Relaxed crystal structures

Fe2WO6 (Pbcn), relaxed in r2SCAN:
{"group": "Pbcn", "cell": {"a": 4.563, "b": 16.706, "c": 4.954}, "sites": [["Fe", "4c", 0, 0.0565, 0.25], ["Fe", "4c", 0, 0.7253, 0.25], ["W", "4c", 0, 0.3862, 0.25], ["O", "8d", 0.2244, 0.2969, 0.0826], ["O", "8d", 0.2283, 0.3739, 0.5702], ["O", "8d", 0.2378, 0.0413, 0.5951]]}

Mn3WO6 (R-3), relaxed in r2SCAN:
{"group": "R-3", "cell": {"a": 8.847, "c": 10.357}, "sites": [["Mn", "18f", 0.0391, 0.269, 0.2097], ["W", "3a", 0, 0, 0], ["W", "3b", 0, 0, 0.5], ["O", "18f", 0.0172, 0.1818, 0.8877], ["O", "18f", 0.0232, 0.1932, 0.3984]]}

Mn3WO6 (R3), relaxed in r2SCAN:
{"group": "R3", "cell": {"a": 5.277, "c": 14.06}, "sites": [["W", "3a", 0, 0, 0.158], ["Mn", "3a", 0, 0, 0.3689], ["Mn", "3a", 0, 0, 0.6501], ["Mn", "3a", 0, 0, 0.8763], ["O", "9b", 0.2776, -0.0165, 0.2519], ["O", "9b", 0.3247, 0.2923, 0.0925]]}
